Relaxed structures from a DFT study of the gas-phase protolysis IrH(CO)4 + CH3OH → Ir(CH3O)(CO)4 + H2

They can include metastable forms and fragments. Learned potentials proposed many of the starting structures.

A free molecule (5 C, 3 H, 1 Ir and 5 O atoms, singlet), relaxed in ωB97X-D3(BJ):
14
pbc="F F F"
Ir -0.338 0.378 0.61
C 0.72 -1.161 -1.687
H 0.983 -0.24 -2.249
H 0.507 -1.951 -2.429
H 1.628 -1.466 -1.127
O -0.409 -1.011 -0.874
C 1.119 -0.678 1.4
O 1.954 -1.312 1.841
C -0.114 1.737 -0.792
O 0.004 2.507 -1.621
C -0.324 1.665 2.018
O -0.298 2.439 2.854
C -2.19 -0.255 0.952
O -3.241 -0.653 1.104
